Relaxed structures from a DFT study of these cases:
- I in place of one Rh atom in the top plane of the stepped Rh(211) surface
- I in place of one Rh atom 0.7 Å below the stepped Rh(211) surface
- I in place of one Rh atom 2.2 Å below the stepped Rh(211) surface
- I in place of one Rh atom 4.5 Å below the stepped Rh(211) surface

They can include metastable forms, forms that only their symmetry keeps from distorting, and reference structures, such as a clean host or a free molecule. Many lattices were held, and may come from another functional. Learned potentials proposed many of the starting structures, and made any amorphous part.

A slab (1 I and 55 Rh atoms), relaxed in rev-vdW-DF2 with the first 16 atoms held:
56
Lattice="8.5123 0 0 -1.7025 8.3403 0 0 0 23.6" pbc="T T F"
Rh 4.256 1.738 5.5
Rh 5.959 3.823 5.5
Rh -0.851 5.908 5.5
Rh 0.851 7.993 5.5
Rh 6.81 1.39 6.277
Rh 0 3.475 6.277
Rh 1.702 5.56 6.277
Rh 3.405 7.645 6.277
Rh 0.851 1.042 7.054
Rh 2.554 3.128 7.054
Rh 4.256 5.213 7.054
Rh 5.959 7.298 7.054
Rh 3.405 0.695 7.831
Rh 5.107 2.78 7.831
Rh 6.81 4.865 7.831
Rh 0 6.95 7.831
Rh 5.981 0.336 8.581
Rh 7.677 2.413 8.581
Rh 0.867 4.501 8.587
Rh 2.573 6.59 8.586
Rh 1.716 2.072 9.377
Rh 3.418 4.159 9.374
Rh 5.123 6.245 9.377
Rh -1.692 8.332 9.379
Rh 4.267 1.73 10.141
Rh 5.968 3.813 10.141
Rh -0.848 5.903 10.136
Rh 0.856 7.99 10.136
Rh 6.813 1.388 10.919
Rh 0.007 3.476 10.894
Rh 1.694 5.567 10.901
Rh 3.405 7.638 10.894
Rh 0.851 1.045 11.693
Rh 2.553 3.133 11.687
Rh 4.251 5.213 11.687
Rh 5.956 7.297 11.693
Rh -0.001 6.951 12.443
Rh 3.408 0.708 12.457
Rh 5.108 2.779 12.461
Rh 6.798 4.86 12.458
Rh 5.991 0.336 13.236
Rh 7.679 2.403 13.236
Rh 0.858 4.496 13.214
Rh 2.576 6.601 13.214
Rh 1.704 2.074 14.039
Rh 5.119 6.255 14.039
Rh -1.675 8.318 14.003
Rh 3.414 4.163 14.051
Rh 4.228 1.739 14.742
Rh 5.953 3.848 14.742
Rh -0.845 5.905 14.73
Rh 0.855 7.988 14.73
Rh 1.669 5.588 15.441
Rh -0.01 3.51 15.473
Rh 3.369 7.65 15.474
I 6.27 1.821 16.548

A slab (1 I and 55 Rh atoms), relaxed in rev-vdW-DF2 with the first 16 atoms held:
56
Lattice="8.5123 0 0 -1.7025 8.3403 0 0 0 23.6" pbc="T T F"
Rh 4.256 1.738 5.5
Rh 5.959 3.823 5.5
Rh -0.851 5.908 5.5
Rh 0.851 7.993 5.5
Rh 6.81 1.39 6.277
Rh 0 3.475 6.277
Rh 1.702 5.56 6.277
Rh 3.405 7.645 6.277
Rh 0.851 1.042 7.054
Rh 2.554 3.128 7.054
Rh 4.256 5.213 7.054
Rh 5.959 7.298 7.054
Rh 3.405 0.695 7.831
Rh 5.107 2.78 7.831
Rh 6.81 4.865 7.831
Rh 0 6.95 7.831
Rh 5.981 0.335 8.575
Rh 7.678 2.413 8.575
Rh 0.866 4.504 8.588
Rh 2.57 6.591 8.588
Rh 1.716 2.075 9.371
Rh 3.419 4.159 9.379
Rh 5.12 6.244 9.371
Rh -1.693 8.332 9.378
Rh 4.267 1.728 10.136
Rh 5.971 3.814 10.136
Rh -0.845 5.902 10.146
Rh 0.858 7.988 10.146
Rh 6.812 1.388 10.911
Rh 0.009 3.474 10.891
Rh 1.703 5.56 10.902
Rh 3.408 7.637 10.891
Rh 0.847 1.042 11.692
Rh 2.548 3.132 11.691
Rh 4.251 5.217 11.691
Rh 5.958 7.302 11.693
Rh 3.4 0.697 12.446
Rh 5.098 2.788 12.448
Rh 6.807 4.87 12.446
Rh -0.014 6.962 12.468
Rh 5.977 0.341 13.212
Rh 7.671 2.416 13.212
Rh 0.855 4.499 13.226
Rh 2.573 6.603 13.226
Rh 1.719 2.077 14.033
Rh 5.119 6.241 14.034
Rh 3.413 4.164 14.063
Rh -1.692 8.332 14.062
Rh 4.245 1.752 14.706
Rh 5.943 3.831 14.706
Rh -0.85 5.878 14.747
Rh 0.881 7.997 14.747
Rh 1.667 5.59 15.447
Rh -0.062 3.453 15.466
Rh 3.415 7.711 15.466
I 7.385 0.924 16.273

A slab (1 I and 55 Rh atoms), relaxed in rev-vdW-DF2 with the first 16 atoms held:
56
Lattice="8.5123 0 0 -1.7025 8.3403 0 0 0 23.6" pbc="T T F"
Rh 4.256 1.738 5.5
Rh 5.959 3.823 5.5
Rh -0.851 5.908 5.5
Rh 0.851 7.993 5.5
Rh 6.81 1.39 6.277
Rh 0 3.475 6.277
Rh 1.702 5.56 6.277
Rh 3.405 7.645 6.277
Rh 0.851 1.042 7.054
Rh 2.554 3.128 7.054
Rh 4.256 5.213 7.054
Rh 5.959 7.298 7.054
Rh 3.405 0.695 7.831
Rh 5.107 2.78 7.831
Rh 6.81 4.865 7.831
Rh 0 6.95 7.831
Rh 5.975 0.334 8.582
Rh 7.679 2.413 8.574
Rh 0.87 4.503 8.573
Rh 2.576 6.589 8.574
Rh 1.715 2.073 9.377
Rh 3.42 4.16 9.377
Rh 5.118 6.249 9.38
Rh -1.694 8.331 9.38
Rh 5.968 3.818 10.134
Rh -0.852 5.909 10.148
Rh 0.858 7.985 10.134
Rh 4.265 1.73 10.153
Rh 6.811 1.387 10.9
Rh 0.006 3.475 10.886
Rh 1.704 5.555 10.887
Rh 3.408 7.644 10.9
Rh 0.857 1.04 11.697
Rh 2.557 3.125 11.699
Rh 4.261 5.207 11.696
Rh 5.961 7.296 11.703
Rh 6.799 4.86 12.439
Rh 0.002 6.964 12.442
Rh 3.421 0.713 12.489
Rh 5.092 2.761 12.489
Rh 5.95 0.353 13.221
Rh 7.666 2.412 13.208
Rh 0.859 4.511 13.203
Rh 2.573 6.601 13.207
Rh 1.707 2.077 14.014
Rh 3.416 4.168 14.013
Rh 5.116 6.256 14.065
Rh -1.702 8.337 14.067
Rh 5.968 3.854 14.707
Rh -0.849 5.906 14.729
Rh 0.825 7.98 14.712
Rh 6.791 1.451 15.439
Rh -0.019 3.508 15.439
Rh 1.665 5.568 15.44
Rh 3.351 7.627 15.439
I 4.494 1.507 16.687

A slab (1 I and 55 Rh atoms), relaxed in rev-vdW-DF2 with the first 16 atoms held:
56
Lattice="8.5123 0 0 -1.7025 8.3403 0 0 0 23.6" pbc="T T F"
Rh 4.256 1.738 5.5
Rh 5.959 3.823 5.5
Rh -0.851 5.908 5.5
Rh 0.851 7.993 5.5
Rh 6.81 1.39 6.277
Rh 0 3.475 6.277
Rh 1.702 5.56 6.277
Rh 3.405 7.645 6.277
Rh 0.851 1.042 7.054
Rh 2.554 3.128 7.054
Rh 4.256 5.213 7.054
Rh 5.959 7.298 7.054
Rh 3.405 0.695 7.831
Rh 5.107 2.78 7.831
Rh 6.81 4.865 7.831
Rh 0 6.95 7.831
Rh 5.975 0.335 8.582
Rh 7.679 2.414 8.574
Rh 0.87 4.503 8.573
Rh 2.577 6.59 8.574
Rh 1.715 2.073 9.378
Rh 3.42 4.16 9.377
Rh 5.118 6.249 9.379
Rh -1.694 8.331 9.38
Rh 5.968 3.818 10.134
Rh -0.852 5.908 10.148
Rh 0.858 7.984 10.133
Rh 4.266 1.73 10.153
Rh 6.812 1.388 10.9
Rh 0.005 3.475 10.888
Rh 1.705 5.555 10.886
Rh 3.408 7.645 10.9
Rh 0.857 1.038 11.696
Rh 2.557 3.124 11.699
Rh 4.26 5.208 11.697
Rh 5.961 7.295 11.703
Rh 6.796 4.86 12.444
Rh 0.003 6.96 12.437
Rh 3.42 0.714 12.488
Rh 5.092 2.761 12.489
Rh 5.952 0.355 13.219
Rh 7.667 2.415 13.207
Rh 0.86 4.513 13.203
Rh 2.576 6.603 13.209
Rh 1.707 2.075 14.014
Rh 3.413 4.168 14.013
Rh 5.109 6.256 14.069
Rh -1.7 8.33 14.064
Rh 5.964 3.85 14.715
Rh -0.85 5.905 14.729
Rh 0.819 7.977 14.706
Rh 6.835 1.441 15.438
Rh -0.013 3.513 15.441
Rh 1.668 5.576 15.439
Rh 3.333 7.672 15.438
I 4.536 1.599 16.657

A slab (1 I and 55 Rh atoms), relaxed in rev-vdW-DF2 with the first 16 atoms held:
56
Lattice="8.5123 0 0 -1.7025 8.3403 0 0 0 23.6" pbc="T T F"
Rh 4.256 1.738 5.5
Rh 5.959 3.823 5.5
Rh -0.851 5.908 5.5
Rh 0.851 7.993 5.5
Rh 6.81 1.39 6.277
Rh 0 3.475 6.277
Rh 1.702 5.56 6.277
Rh 3.405 7.645 6.277
Rh 0.851 1.042 7.054
Rh 2.554 3.128 7.054
Rh 4.256 5.213 7.054
Rh 5.959 7.298 7.054
Rh 3.405 0.695 7.831
Rh 5.107 2.78 7.831
Rh 6.81 4.865 7.831
Rh 0 6.95 7.831
Rh 5.973 0.336 8.579
Rh 7.683 2.418 8.573
Rh 0.868 4.504 8.581
Rh 2.572 6.585 8.573
Rh 1.713 2.071 9.379
Rh 3.421 4.162 9.379
Rh 5.119 6.25 9.369
Rh -1.695 8.33 9.369
Rh 5.969 3.819 10.132
Rh -0.852 5.908 10.15
Rh 0.856 7.984 10.132
Rh 4.268 1.728 10.151
Rh 6.815 1.387 10.887
Rh 0.001 3.476 10.9
Rh 1.702 5.559 10.9
Rh 3.409 7.641 10.887
Rh 0.855 1.046 11.705
Rh 2.559 3.123 11.696
Rh 4.253 5.208 11.705
Rh 5.958 7.298 11.694
Rh 6.794 4.874 12.445
Rh -0.011 6.964 12.445
Rh 3.425 0.705 12.486
Rh 5.101 2.758 12.486
Rh 5.942 0.361 13.192
Rh 7.669 2.417 13.211
Rh 0.86 4.51 13.216
Rh 2.57 6.598 13.211
Rh 1.714 2.04 14.01
Rh 3.451 4.168 14.01
Rh 5.12 6.256 14.069
Rh 6.811 8.327 14.069
Rh 5.99 3.827 14.708
Rh -0.849 5.906 14.747
Rh 0.853 7.961 14.708
Rh 6.687 1.378 15.399
Rh 3.393 7.767 15.399
Rh -0.078 3.489 15.484
Rh 1.673 5.634 15.484
I 2.461 3.203 16.359

A slab (1 I and 55 Rh atoms), relaxed in rev-vdW-DF2 with the first 16 atoms held:
56
Lattice="8.5123 0 0 -1.7025 8.3403 0 0 0 23.6" pbc="T T F"
Rh 4.256 1.738 5.5
Rh 5.959 3.823 5.5
Rh -0.851 5.908 5.5
Rh 0.851 7.993 5.5
Rh 6.81 1.39 6.277
Rh 0 3.475 6.277
Rh 1.702 5.56 6.277
Rh 3.405 7.645 6.277
Rh 0.851 1.042 7.054
Rh 2.554 3.128 7.054
Rh 4.256 5.213 7.054
Rh 5.959 7.298 7.054
Rh 3.405 0.695 7.831
Rh 5.107 2.78 7.831
Rh 6.81 4.865 7.831
Rh 0 6.95 7.831
Rh 5.977 0.333 8.58
Rh 7.682 2.423 8.568
Rh 0.87 4.502 8.584
Rh 2.567 6.584 8.568
Rh 1.717 2.074 9.381
Rh 3.419 4.159 9.381
Rh 5.121 6.245 9.37
Rh -1.69 8.329 9.37
Rh 5.966 3.821 10.142
Rh -0.833 5.893 10.134
Rh 0.854 7.986 10.142
Rh 4.27 1.727 10.156
Rh 6.833 1.408 10.87
Rh 0.011 3.478 10.907
Rh 1.702 5.549 10.907
Rh 3.392 7.619 10.87
Rh 0.83 1.042 11.701
Rh 2.551 3.13 11.703
Rh 4.253 5.234 11.701
Rh 5.986 7.276 11.684
Rh 3.358 0.712 12.456
Rh 5.081 2.823 12.456
Rh 6.808 4.866 12.457
Rh -0.002 6.951 12.456
Rh 7.705 2.444 13.238
Rh 0.869 4.503 13.233
Rh 2.551 6.557 13.238
I 5.99 0.322 13.426
Rh 1.715 2.075 14.078
Rh 3.418 4.16 14.078
Rh 5.15 6.164 14.114
Rh -1.604 8.316 14.114
Rh -0.834 5.893 14.742
Rh 4.207 1.777 14.839
Rh 5.977 3.782 14.772
Rh 0.895 7.983 14.772
Rh 0.001 3.513 15.49
Rh 1.666 5.552 15.49
Rh 6.832 1.478 15.6
Rh 3.323 7.606 15.6

A slab (1 I and 55 Rh atoms), relaxed in rev-vdW-DF2 with the first 16 atoms held:
56
Lattice="8.5123 0 0 -1.7025 8.3403 0 0 0 23.6" pbc="T T F"
Rh 4.256 1.738 5.5
Rh 5.959 3.823 5.5
Rh -0.851 5.908 5.5
Rh 0.851 7.993 5.5
Rh 6.81 1.39 6.277
Rh 0 3.475 6.277
Rh 1.702 5.56 6.277
Rh 3.405 7.645 6.277
Rh 0.851 1.042 7.054
Rh 2.554 3.128 7.054
Rh 4.256 5.213 7.054
Rh 5.959 7.298 7.054
Rh 3.405 0.695 7.831
Rh 5.107 2.78 7.831
Rh 6.81 4.865 7.831
Rh 0 6.95 7.831
Rh 5.969 0.33 8.584
Rh 7.677 2.413 8.585
Rh 0.87 4.505 8.588
Rh 2.575 6.588 8.578
Rh 1.713 2.068 9.375
Rh 3.424 4.164 9.382
Rh 5.116 6.252 9.364
Rh -1.697 8.322 9.357
Rh 5.965 3.823 10.134
Rh -0.857 5.912 10.141
Rh 0.857 7.983 10.141
Rh 4.267 1.727 10.157
Rh 6.813 1.388 10.886
Rh -0.008 3.49 10.899
Rh 1.698 5.562 10.9
Rh 3.406 7.645 10.914
Rh 0.85 1.049 11.682
Rh 2.554 3.122 11.683
Rh 4.252 5.216 11.695
Rh 5.963 7.299 11.686
Rh 6.811 4.872 12.443
Rh 3.425 0.701 12.507
Rh 5.091 2.771 12.493
Rh 0.012 6.976 12.474
Rh 5.972 0.337 13.218
Rh 7.648 2.41 13.206
Rh 0.865 4.511 13.203
Rh 2.589 6.624 13.263
Rh 1.684 2.049 13.988
Rh 3.441 4.192 13.999
Rh 5.142 6.236 14.003
Rh 6.805 8.333 14.031
Rh 5.985 3.854 14.719
Rh -0.832 5.899 14.741
Rh 0.854 7.971 14.763
Rh 6.618 1.464 15.418
Rh -0.004 3.438 15.461
Rh 1.658 5.478 15.453
Rh 2.553 3.113 16.095
I 4.178 1.011 16.42

A slab (1 I and 55 Rh atoms), relaxed in rev-vdW-DF2 with the first 16 atoms held:
56
Lattice="8.5123 0 0 -1.7025 8.3403 0 0 0 23.6" pbc="T T F"
Rh 4.256 1.738 5.5
Rh 5.959 3.823 5.5
Rh -0.851 5.908 5.5
Rh 0.851 7.993 5.5
Rh 6.81 1.39 6.277
Rh 0 3.475 6.277
Rh 1.702 5.56 6.277
Rh 3.405 7.645 6.277
Rh 0.851 1.042 7.054
Rh 2.554 3.128 7.054
Rh 4.256 5.213 7.054
Rh 5.959 7.298 7.054
Rh 3.405 0.695 7.831
Rh 5.107 2.78 7.831
Rh 6.81 4.865 7.831
Rh 0 6.95 7.831
Rh 5.962 0.314 8.554
Rh 7.695 2.436 8.554
Rh 0.874 4.51 8.584
Rh 2.565 6.582 8.584
Rh 1.697 2.08 9.393
Rh 3.408 4.168 9.394
Rh 5.111 6.261 9.393
Rh -1.66 8.306 9.364
Rh 4.21 1.739 10.151
Rh 5.948 3.867 10.151
Rh -0.839 5.902 10.156
Rh 0.86 7.982 10.156
I 6.815 1.385 10.938
Rh 0.053 3.526 10.938
Rh 1.708 5.556 10.937
Rh 3.366 7.583 10.938
Rh 2.56 3.133 11.742
Rh 4.252 5.205 11.742
Rh 0.91 1.031 11.755
Rh 5.982 7.242 11.755
Rh 3.427 0.697 12.496
Rh 5.059 2.82 12.55
Rh 6.812 4.843 12.496
Rh 0.002 6.949 12.486
Rh 5.965 0.318 13.329
Rh 7.691 2.432 13.329
Rh 0.878 4.509 13.271
Rh 2.568 6.578 13.271
Rh 1.733 2.071 14.121
Rh 3.408 4.167 14.137
Rh 5.128 6.228 14.121
Rh -1.689 8.329 14.108
Rh 4.26 1.727 14.819
Rh 5.97 3.821 14.819
Rh -0.842 5.904 14.781
Rh 0.857 7.985 14.781
Rh 6.781 1.414 15.537
Rh -0.004 3.527 15.528
Rh 1.672 5.585 15.518
Rh 3.354 7.639 15.528
